Relaxed structures from a DFT study of a Si dangling bond (backed by three Si, a centre of the Pb family) near the interface of SiO2 on Si(001) (model 2)

They can include metastable forms and reference structures, such as a clean host or a free molecule. Learned potentials proposed many of the starting structures, and made any amorphous part.

A reaction's end (H8O84Si167), relaxed in r2SCAN:
259
Lattice="12.1738 0 0 0 12.1738 0 0.0833 -0.0539 29.9199" pbc="T T T"
H 12.154 8.183 0.06
Si 9.091 6.95 0.195
Si 7.039 10.721 0.569
Si 4.165 5.254 0.682
O 7.864 7.885 0.718
Si 0.897 0.376 0.857
O 8.676 5.53 0.86
Si 10.094 2.981 1.08
O 3.979 6.815 1.072
Si 11.19 7.74 1.085
O 2.046 11.411 1.128
H 3.57 1.202 1.171
Si 4.951 1.748 1.232
Si 0.059 4.061 1.169
Si 10.897 11.604 1.302
O 3.014 9.094 1.879
Si 7.334 8.822 1.973
Si 6.172 0.042 2.233
Si 8.766 4.58 2.198
Si 1.149 2.319 2.302
Si 4.764 3.748 2.379
Si 12.09 6.036 2.427
Si 3.583 7.651 2.417
Si 2.53 10.557 2.443
Si 9.931 1.14 2.496
Si 11.009 9.617 2.49
Si 6.77 4.271 3.525
Si 5.608 8.002 3.538
Si 9.049 9.168 3.646
Si 4.366 11.489 3.618
Si 7.948 0.65 3.654
Si 2.977 2.994 3.682
Si 1.823 6.66 3.682
Si 10.303 5.446 3.795
Si 0.66 10.21 3.829
Si 11.662 1.807 3.882
Si 6.153 6.114 4.903
Si 3.694 1.155 4.981
Si 7.329 2.477 4.993
Si 2.411 4.83 5.047
Si 9.665 7.324 5.046
Si 4.954 9.716 5.033
Si 8.516 10.983 5.032
Si 0.069 12.097 5.131
Si 10.986 3.652 5.156
Si 1.248 8.411 5.16
Si 4.31 5.468 6.311
Si 1.912 0.554 6.423
Si 5.506 1.825 6.353
Si 9.13 3.028 6.431
Si 7.88 6.687 6.41
Si 11.526 7.874 6.431
Si 3.119 9.081 6.41
Si 6.724 10.355 6.417
Si 10.359 11.53 6.412
Si 0.635 4.264 6.484
Si 6.115 0.009 7.746
Si 4.897 3.65 7.723
Si 9.758 1.186 7.767
Si 1.266 2.392 7.773
Si 8.518 4.861 7.776
Si 12.162 6.079 7.822
Si 3.699 7.259 7.751
Si 7.3 8.519 7.771
Si 10.96 9.714 7.784
Si 2.498 10.909 7.78
Si 7.94 0.578 9.119
Si 11.602 1.771 9.124
Si 3.082 3.029 9.121
Si 6.703 4.239 9.134
Si 1.851 6.704 9.128
Si 5.484 7.906 9.137
Si 9.128 9.109 9.129
Si 0.638 10.322 9.122
Si 4.309 11.563 9.126
Si 10.337 5.452 9.162
Si 3.682 1.194 10.498
Si 7.305 2.381 10.475
Si 10.96 3.59 10.472
Si 2.458 4.864 10.465
Si 6.115 6.09 10.485
Si 9.742 7.307 10.498
Si 1.242 8.525 10.514
Si 4.888 9.747 10.496
Si 8.544 10.936 10.495
Si 0.036 12.124 10.517
Si 9.133 2.953 11.824
Si 0.617 4.241 11.797
Si 4.288 5.474 11.825
Si 6.714 10.358 11.849
Si 1.873 0.556 11.882
Si 5.499 1.782 11.874
Si 7.926 6.721 11.861
Si 11.56 7.93 11.861
Si 3.061 9.177 11.872
Si 10.378 11.495 11.879
Si 1.262 2.431 13.148
Si 8.514 4.816 13.103
Si 12.136 6.061 13.138
Si 9.725 1.126 13.22
Si 4.918 3.648 13.183
Si 3.702 7.328 13.15
Si 7.365 8.591 13.23
Si 10.991 9.712 13.332
Si 6.049 12.117 13.271
Si 2.444 10.935 13.356
Si 1.813 6.731 14.387
Si 11.611 1.786 14.46
Si 3.096 3.028 14.507
Si 6.753 4.257 14.539
Si 10.284 5.421 14.474
Si 5.531 7.951 14.522
Si 7.883 0.51 14.609
Si 9.148 9.157 14.718
Si 0.61 10.337 14.774
Si 4.281 11.491 14.756
Si 2.555 4.972 15.696
Si 10.981 3.593 15.785
Si 6.364 6.193 15.826
Si 7.41 2.435 15.866
Si 9.414 7.103 15.884
Si 12.16 0.134 16.026
Si 3.68 1.271 15.967
Si 1.166 8.339 15.982
Si 4.869 9.561 16.126
Si 8.496 10.978 16.172
O 7.879 6.643 16.448
Si 0.622 4.474 16.953
Si 4.231 6.022 17.039
Si 11.496 7.276 17.145
Si 5.574 1.976 17.21
Si 9.361 2.602 17.199
Si 10.11 0.273 17.26
Si 1.809 0.894 17.347
Si 3.217 8.213 17.297
O 12.139 5.842 17.612
Si 6.751 9.952 17.562
O 5.315 3.32 18.091
H 2.176 11.942 18.243
O 6.029 0.84 18.272
Si 1.464 2.981 18.506
O 11.34 8.067 18.551
O 9.145 3.375 18.659
Si 4.266 4.389 18.708
O 3.004 8.522 18.903
O 2.887 3.592 19.048
Si 6.027 11.601 19.044
O 9.903 10.159 19.175
O 8.835 7.84 19.441
Si 7.28 8.382 19.366
Si 10.49 11.649 19.414
O 6.255 7.11 19.508
Si 10.242 8.64 19.564
O 4.538 11.377 19.66
O 0.461 2.885 19.778
O 12.061 11.666 19.874
O 4.874 4.922 20.11
Si 8.906 3.212 20.257
O 7.067 11.692 20.29
O 7.9 1.976 20.509
Si 2.936 8.32 20.509
H 7.056 9.193 20.585
O 9.653 0.062 20.677
Si 5.376 6.353 20.663
O 2.323 0.023 20.823
Si 8.126 0.469 21.046
O 10.315 2.894 20.982
O 8.239 4.498 20.991
O 4.066 7.255 21.003
O 1.437 7.91 20.952
O 10.97 8.676 20.997
Si 3.646 11.263 20.996
Si 11.901 2.741 21.2
O 3.237 9.727 21.227
Si 0.745 12.094 21.192
Si 12.192 7.908 21.732
O 0.161 1.301 21.791
O 11.709 6.369 21.785
O 6.305 5.993 21.949
O 0.17 3.851 22.27
Si 7.327 4.776 22.317
O 0.645 10.969 22.322
O 4.515 11.695 22.282
H 7.943 0.362 22.495
O 6.564 3.4 22.739
Si 12.012 5.279 22.926
O 0.109 8.618 23.198
O 8.218 5.192 23.61
Si 12.205 10.194 23.582
O 1.14 5.806 23.709
Si 4.584 0.012 23.808
O 4.941 1.578 23.774
O 10.695 10.734 23.815
O 10.792 5.264 23.962
Si 6.095 2.651 24.1
O 3.125 11.992 24.514
Si 9.422 4.781 24.623
O 5.682 11.404 24.675
O 7.312 1.861 24.833
O 9.541 3.17 24.794
O 8.168 10.613 24.756
O 6.248 8.873 24.937
O 0.952 10.495 24.89
O 5.503 6.353 24.97
Si 9.685 11.071 25.037
O 5.456 3.753 25.071
O 3.156 5.162 25.117
Si 1.579 5.443 25.207
O 9.623 0.514 25.251
Si 6.698 10.365 25.361
Si 8.805 1.902 25.473
Si 4.687 5.074 25.546
Si 2.345 11.005 25.543
H 2.876 1.667 25.645
O 0.768 4.086 25.642
Si 5.99 7.595 25.879
O 3.283 9.759 25.95
O 9.237 5.513 26.059
O 2.757 2.459 26.177
O 1.258 6.709 26.164
O 10.236 10.133 26.234
Si 1.281 2.921 26.657
O 7.355 7.259 26.676
O 0.322 1.598 26.859
O 2.071 11.846 26.895
O 4.822 7.917 26.954
O 6.67 10.479 26.994
O 8.716 2.185 27.059
O 4.759 5.134 27.157
Si 8.294 6.077 27.251
Si 3.712 9.012 27.336
O 11.989 8.496 27.514
Si 1.074 7.442 27.596
Si 11.076 9.848 27.576
Si 0.789 0.26 27.692
O 7.357 4.858 27.758
O 11.943 11.197 27.814
O 2.399 8.314 27.971
O 5.644 2.894 28.063
O 1.4 3.67 28.068
Si 5.839 4.489 28.158
O 5.589 0.272 28.277
H 3.44 2.014 28.317
O 4.417 10.063 28.361
Si 5.858 10.841 28.383
O 9.319 0.11 28.504
O 9.155 6.674 28.494
Si 8.895 1.674 28.567
O 0.917 6.232 28.683
O 9.983 9.75 28.789
H 3.221 1.692 28.947
Si 5.93 1.656 29.061
O 1.119 0.733 29.201
Si 1.375 4.755 29.25
O 7.521 1.733 29.409
O 9.925 2.613 29.387
O 5.542 5.086 29.625
Si 9.392 11.066 29.612
O 2.904 4.782 29.808

A reaction's end (H8O84Si167), relaxed in HSE06:
259
Lattice="12.1738 0 0 0 12.1738 0 0.0833 -0.0539 29.9199" pbc="T T T"
H 12.087 8.158 0.073
Si 9.046 6.946 0.239
H 3.921 11.145 0.388
Si 7.056 10.75 0.537
Si 4.096 5.255 0.688
O 7.828 7.923 0.694
Si 0.89 0.419 0.848
H 4.496 10.847 0.755
O 8.594 5.573 0.962
Si 10.049 3.015 1.117
O 3.86 6.798 1.104
Si 11.138 7.756 1.123
H 3.519 1.226 1.181
Si 4.913 1.743 1.246
Si 0.005 4.113 1.244
O 1.948 11.414 1.234
Si 10.889 11.649 1.294
O 2.924 9.085 1.948
Si 7.305 8.851 1.958
Si 6.164 0.046 2.235
Si 1.118 2.349 2.31
Si 8.727 4.591 2.263
Si 4.737 3.753 2.378
Si 9.909 1.158 2.509
Si 12.034 6.074 2.495
Si 3.518 7.647 2.455
Si 10.986 9.659 2.494
Si 2.476 10.556 2.52
Si 5.574 8.014 3.525
Si 6.728 4.273 3.555
Si 9.02 9.193 3.639
Si 4.35 11.495 3.632
Si 7.925 0.667 3.664
Si 2.952 3.003 3.686
Si 1.778 6.668 3.736
Si 10.26 5.459 3.85
Si 11.641 1.816 3.891
Si 0.609 10.214 3.884
Si 6.119 6.131 4.907
Si 3.673 1.163 4.985
Si 7.297 2.482 5.011
Si 4.929 9.719 5.038
Si 8.484 10.996 5.037
Si 2.382 4.828 5.067
Si 9.625 7.354 5.063
Si 10.963 3.654 5.177
Si 1.207 8.417 5.203
Si 0.033 12.113 5.154
Si 4.282 5.479 6.316
Si 1.889 0.564 6.428
Si 5.476 1.831 6.363
Si 9.103 3.034 6.441
Si 7.843 6.704 6.417
Si 3.094 9.092 6.42
Si 6.696 10.361 6.421
Si 10.323 11.541 6.423
Si 0.609 4.266 6.501
Si 11.484 7.88 6.455
Si 6.087 0.014 7.748
Si 4.874 3.661 7.725
Si 9.728 1.194 7.775
Si 1.244 2.395 7.782
Si 8.491 4.874 7.774
Si 12.132 6.083 7.832
Si 3.673 7.268 7.754
Si 7.27 8.531 7.779
Si 10.928 9.727 7.794
Si 2.475 10.92 7.783
Si 7.912 0.583 9.119
Si 11.578 1.774 9.124
Si 3.061 3.038 9.122
Si 6.68 4.248 9.131
Si 1.826 6.713 9.126
Si 5.457 7.915 9.138
Si 9.099 9.117 9.133
Si 0.614 10.331 9.12
Si 4.284 11.572 9.126
Si 10.309 5.457 9.164
Si 3.662 1.203 10.495
Si 7.281 2.388 10.468
Si 10.937 3.594 10.465
Si 2.436 4.873 10.459
Si 6.094 6.098 10.478
Si 9.72 7.315 10.494
Si 1.22 8.534 10.508
Si 4.863 9.756 10.491
Si 8.519 10.944 10.493
Si 12.189 12.131 10.513
Si 9.112 2.953 11.81
Si 0.595 4.248 11.784
Si 4.269 5.481 11.814
Si 6.688 10.367 11.839
Si 1.854 0.563 11.872
Si 5.479 1.788 11.867
Si 7.905 6.727 11.852
Si 11.54 7.937 11.852
Si 3.038 9.186 11.864
Si 10.358 11.499 11.868
Si 1.243 2.439 13.129
Si 8.497 4.818 13.083
Si 12.118 6.067 13.122
Si 3.685 7.335 13.133
Si 9.706 1.129 13.204
Si 4.9 3.656 13.167
Si 7.346 8.601 13.211
Si 10.978 9.72 13.318
Si 2.426 10.942 13.344
Si 6.027 12.123 13.26
Si 11.594 1.789 14.436
Si 1.797 6.737 14.364
Si 3.077 3.035 14.482
Si 6.74 4.259 14.516
Si 10.268 5.417 14.452
Si 5.514 7.959 14.499
Si 7.867 0.51 14.588
Si 9.13 9.163 14.69
Si 4.261 11.496 14.744
Si 0.598 10.344 14.759
Si 2.542 4.98 15.668
Si 7.396 2.433 15.838
Si 10.968 3.591 15.763
Si 6.356 6.2 15.791
Si 9.398 7.108 15.846
Si 3.659 1.285 15.944
Si 12.15 0.145 16.002
Si 1.156 8.342 15.958
Si 4.857 9.564 16.107
Si 8.485 10.979 16.143
O 7.868 6.651 16.41
Si 0.61 4.481 16.924
Si 4.226 6.03 16.995
Si 11.48 7.281 17.103
Si 10.1 0.269 17.224
Si 5.557 1.986 17.178
Si 9.347 2.594 17.167
Si 1.788 0.924 17.328
Si 3.208 8.209 17.27
Si 6.745 9.96 17.531
O 12.112 5.845 17.562
O 5.317 3.34 18.044
O 5.996 0.847 18.239
H 2.16 11.973 18.221
Si 1.464 3.015 18.493
O 11.329 8.063 18.508
O 9.127 3.356 18.628
Si 4.276 4.408 18.669
O 2.991 8.483 18.88
O 2.899 3.615 19.001
Si 6.016 11.61 19.006
O 9.939 10.159 19.154
Si 7.285 8.403 19.344
O 8.836 7.86 19.419
Si 10.497 11.657 19.381
O 6.261 7.135 19.494
Si 10.254 8.637 19.539
O 4.534 11.358 19.616
O 0.499 2.96 19.792
O 12.065 11.709 19.835
O 4.885 4.942 20.067
Si 8.913 3.204 20.23
O 7.063 11.705 20.242
O 7.903 1.98 20.506
Si 2.939 8.304 20.489
O 9.646 0.062 20.632
Si 5.392 6.361 20.64
H 7.065 9.225 20.555
O 2.334 0.019 20.785
O 10.33 2.879 20.925
O 1.449 7.879 20.944
Si 8.123 0.464 21.013
O 8.266 4.494 20.969
O 4.082 7.258 20.989
O 10.987 8.642 20.966
Si 3.651 11.255 20.959
Si 11.909 2.762 21.189
O 3.231 9.722 21.184
Si 0.758 12.112 21.154
Si 12.205 7.898 21.726
O 0.19 1.321 21.754
O 11.714 6.369 21.836
O 6.328 5.986 21.916
O 4.54 11.688 22.225
O 0.113 3.849 22.303
Si 7.364 4.788 22.296
O 0.64 10.981 22.271
H 7.944 0.329 22.459
O 6.61 3.421 22.75
Si 12.013 5.278 22.973
O 0.129 8.639 23.171
Si 12.231 10.215 23.546
O 8.276 5.222 23.569
O 5.007 1.55 23.712
O 1.162 5.765 23.735
Si 4.615 -0.007 23.757
O 10.724 10.753 23.791
Si 6.128 2.634 24.08
O 10.829 5.292 24.054
O 3.169 11.938 24.441
Si 9.428 4.793 24.63
O 5.727 11.368 24.598
O 8.228 10.63 24.742
O 7.341 1.859 24.835
O 9.549 3.182 24.761
O 0.977 10.52 24.845
O 5.66 6.316 24.948
O 3.256 5.246 25.026
O 6.358 8.861 24.953
Si 9.738 11.097 25.023
O 5.464 3.715 25.065
O 9.664 0.537 25.235
Si 1.67 5.399 25.207
Si 6.755 10.38 25.328
Si 8.838 1.914 25.458
Si 4.763 5.085 25.494
Si 2.392 10.989 25.482
O 1.02 3.969 25.638
O 3.296 9.7 25.841
Si 6.063 7.579 25.869
O 9.181 5.469 26.084
O 1.277 6.613 26.209
O 10.312 10.186 26.227
O 2.922 2.429 26.643
Si 1.394 2.911 26.812
O 7.365 7.242 26.761
O 0.468 1.559 26.857
O 4.825 7.868 26.862
O 2.148 11.741 26.887
O 8.769 2.213 27.041
O 6.722 10.559 26.954
O 4.753 5.137 27.109
H 3.646 2.684 27.22
Si 3.735 8.982 27.23
Si 8.271 6.022 27.302
O 12.026 8.51 27.5
Si 1.097 7.438 27.59
Si 11.132 9.879 27.573
Si 0.915 0.223 27.691
O 7.308 4.807 27.793
O 2.435 8.305 27.908
O 12.008 11.212 27.855
O 5.429 2.913 28.118
O 1.131 3.709 28.175
Si 5.772 4.503 28.171
O 4.471 10.029 28.225
O 5.514 0.281 28.27
Si 5.871 10.859 28.327
O 9.299 0.158 28.53
Si 8.873 1.717 28.559
O 9.14 6.586 28.552
O 0.927 6.3 28.746
O 10.017 9.793 28.768
Si 5.858 1.655 29.059
O 1.282 0.705 29.196
O 7.45 1.8 29.313
Si 1.297 4.809 29.323
O 9.855 2.656 29.43
O 5.465 5.139 29.615
Si 9.406 11.09 29.601
O 2.859 4.738 29.793

A reaction's end (H8O84Si167), relaxed in HSE06:
259
Lattice="12.1738 0 0 0 12.1738 0 0.0833 -0.0539 29.9199" pbc="T T T"
H 12.129 8.177 0.084
Si 9.07 6.952 0.222
Si 7.043 10.735 0.571
Si 4.126 5.25 0.683
O 7.849 7.895 0.732
Si 0.898 0.376 0.869
O 8.657 5.544 0.904
Si 10.068 2.994 1.109
O 3.939 6.802 1.093
Si 11.168 7.743 1.111
H 3.573 1.192 1.221
Si 0.03 4.077 1.216
O 2.044 11.419 1.163
Si 4.951 1.745 1.264
Si 10.9 11.608 1.327
O 3.002 9.095 1.903
Si 7.324 8.837 1.982
Si 8.753 4.589 2.234
Si 6.178 0.04 2.25
Si 1.137 2.325 2.31
Si 4.751 3.755 2.385
Si 3.565 7.651 2.434
Si 9.928 1.144 2.512
Si 12.068 6.05 2.466
Si 11.002 9.621 2.513
Si 2.526 10.557 2.467
Si 6.753 4.276 3.541
Si 5.599 8.009 3.541
Si 4.367 11.49 3.629
Si 7.947 0.653 3.671
Si 2.968 2.996 3.687
Si 1.809 6.668 3.705
Si 9.037 9.178 3.657
Si 10.287 5.454 3.826
Si 0.654 10.213 3.848
Si 11.658 1.812 3.892
Si 6.144 6.123 4.91
Si 3.69 1.159 4.983
Si 7.319 2.482 5.001
Si 4.949 9.718 5.041
Si 8.51 10.989 5.046
Si 2.403 4.831 5.054
Si 9.65 7.338 5.062
Si 0.061 12.101 5.14
Si 10.981 3.655 5.168
Si 1.24 8.417 5.179
Si 4.302 5.473 6.312
Si 1.908 0.559 6.424
Si 5.498 1.829 6.356
Si 9.123 3.032 6.435
Si 7.868 6.695 6.418
Si 11.515 7.88 6.44
Si 3.115 9.087 6.417
Si 6.717 10.359 6.423
Si 10.354 11.534 6.419
Si 0.629 4.269 6.491
Si 6.108 0.014 7.746
Si 4.892 3.656 7.721
Si 9.752 1.191 7.767
Si 1.262 2.395 7.773
Si 8.511 4.867 7.775
Si 12.155 6.084 7.824
Si 3.693 7.263 7.751
Si 7.291 8.525 7.776
Si 10.953 9.72 7.789
Si 2.493 10.916 7.78
Si 7.934 0.582 9.113
Si 11.598 1.775 9.119
Si 3.078 3.035 9.117
Si 6.697 4.245 9.13
Si 1.845 6.711 9.124
Si 5.476 7.912 9.135
Si 9.121 9.115 9.128
Si 0.634 10.328 9.119
Si 4.303 11.57 9.122
Si 10.33 5.457 9.159
Si 3.678 1.2 10.491
Si 7.3 2.385 10.465
Si 10.956 3.595 10.462
Si 2.454 4.871 10.456
Si 6.111 6.096 10.477
Si 9.737 7.313 10.492
Si 1.238 8.531 10.507
Si 4.882 9.754 10.488
Si 8.539 10.942 10.488
Si 0.032 12.13 10.509
Si 9.129 2.955 11.808
Si 0.612 4.248 11.782
Si 4.284 5.481 11.813
Si 6.707 10.367 11.836
Si 1.87 0.562 11.87
Si 5.496 1.786 11.863
Si 7.921 6.728 11.85
Si 11.556 7.937 11.85
Si 3.056 9.186 11.861
Si 10.375 11.499 11.866
Si 1.258 2.439 13.127
Si 8.511 4.818 13.082
Si 12.133 6.067 13.12
Si 3.699 7.336 13.133
Si 9.721 1.13 13.202
Si 4.917 3.654 13.164
Si 7.361 8.601 13.211
Si 10.991 9.72 13.317
Si 2.441 10.941 13.342
Si 6.044 12.122 13.258
Si 11.607 1.791 14.435
Si 10.282 5.42 14.45
Si 1.809 6.741 14.363
Si 3.093 3.035 14.479
Si 6.754 4.26 14.516
Si 5.528 7.961 14.5
Si 7.882 0.512 14.588
Si 9.143 9.167 14.694
Si 4.276 11.496 14.741
Si 0.61 10.345 14.758
Si 2.557 4.982 15.662
Si 7.409 2.435 15.84
Si 10.979 3.593 15.76
Si 6.368 6.202 15.791
Si 9.411 7.109 15.846
Si 3.674 1.283 15.941
Si 12.162 0.146 16
Si 1.164 8.344 15.961
Si 4.867 9.565 16.108
Si 8.496 10.984 16.149
O 7.88 6.651 16.41
Si 0.624 4.481 16.914
Si 4.237 6.034 16.994
Si 11.489 7.279 17.11
Si 10.114 0.279 17.227
Si 5.568 1.987 17.179
Si 9.359 2.601 17.17
Si 1.803 0.922 17.325
Si 3.215 8.212 17.27
Si 6.75 9.968 17.538
O 12.129 5.844 17.559
O 5.322 3.343 18.041
O 6.004 0.853 18.246
H 2.171 11.975 18.226
Si 1.474 3.013 18.481
O 11.329 8.043 18.525
O 9.135 3.364 18.631
Si 4.28 4.409 18.666
O 2.994 8.488 18.88
O 2.904 3.616 18.999
Si 6.02 11.617 19.016
O 9.957 10.165 19.127
O 8.835 7.878 19.437
Si 7.282 8.413 19.355
Si 10.51 11.662 19.383
O 6.262 7.142 19.501
Si 10.257 8.648 19.541
O 4.538 11.377 19.635
O 0.494 2.953 19.769
O 12.073 11.709 19.855
O 4.888 4.944 20.064
Si 8.918 3.211 20.233
O 7.068 11.708 20.25
O 7.918 1.979 20.505
Si 2.939 8.309 20.488
O 9.653 0.054 20.636
Si 5.388 6.363 20.641
H 7.053 9.234 20.565
O 2.333 0.02 20.813
O 10.336 2.9 20.933
O 1.445 7.899 20.949
Si 8.133 0.465 21.017
O 8.257 4.494 20.975
O 4.075 7.256 20.988
O 10.99 8.683 20.969
Si 3.653 11.258 20.974
Si 11.919 2.781 21.177
O 3.236 9.724 21.187
Si 0.756 12.126 21.177
Si 12.201 7.926 21.727
O 0.195 1.346 21.758
O 11.698 6.399 21.821
O 6.318 5.986 21.921
O 0.145 3.884 22.268
Si 7.342 4.776 22.297
O 0.62 11.02 22.318
O 4.535 11.677 22.252
H 7.955 0.335 22.465
O 6.579 3.406 22.728
Si 12.002 5.3 22.948
O 0.122 8.66 23.178
O 8.233 5.194 23.588
Si 12.204 10.229 23.574
O 4.973 1.558 23.73
O 1.133 5.812 23.731
Si 4.598 -0.002 23.777
O 10.689 10.743 23.826
O 10.793 5.276 23.998
Si 6.097 2.648 24.076
O 3.151 11.939 24.467
Si 9.411 4.797 24.633
O 5.699 11.397 24.649
O 7.314 1.881 24.833
O 9.534 3.19 24.822
O 8.174 10.609 24.786
O 0.948 10.528 24.883
O 5.437 3.745 25.039
O 5.522 6.349 24.978
O 6.257 8.872 24.968
Si 9.686 11.083 25.048
O 3.166 5.182 25.111
O 9.613 0.526 25.247
Si 1.59 5.441 25.22
Si 6.696 10.371 25.371
Si 8.8 1.913 25.482
Si 4.694 5.069 25.532
Si 2.349 11.026 25.522
O 0.805 4.075 25.651
Si 5.979 7.593 25.897
O 3.246 9.771 25.982
O 9.194 5.532 26.063
O 2.731 2.487 26.238
O 1.257 6.686 26.197
O 10.247 10.16 26.249
H 3.023 1.597 26.439
Si 1.251 2.932 26.71
O 7.322 7.259 26.73
O 0.306 1.599 26.899
O 4.786 7.91 26.941
O 2.091 11.912 26.861
O 6.641 10.516 27.001
O 8.711 2.173 27.071
O 4.767 5.113 27.142
Si 8.272 6.077 27.278
Si 3.69 9.007 27.346
O 11.976 8.488 27.516
Si 1.06 7.438 27.613
Si 11.084 9.85 27.582
Si 0.798 0.256 27.697
O 7.347 4.851 27.788
O 11.992 11.169 27.816
O 2.382 8.31 27.987
O 5.628 2.888 28.096
O 1.243 3.689 28.123
Si 5.825 4.484 28.168
O 5.502 0.269 28.308
O 4.413 10.036 28.378
Si 5.831 10.847 28.395
O 9.365 0.128 28.534
O 9.138 6.661 28.522
Si 8.889 1.674 28.581
H 3.396 2.337 28.621
O 0.887 6.256 28.721
O 10 9.767 28.799
H 3.151 1.755 29.009
Si 5.907 1.642 29.083
O 1.151 0.702 29.208
Si 1.319 4.778 29.291
O 7.5 1.672 29.396
O 9.871 2.642 29.42
O 5.497 5.089 29.622
Si 9.406 11.075 29.627
O 2.864 4.78 29.808
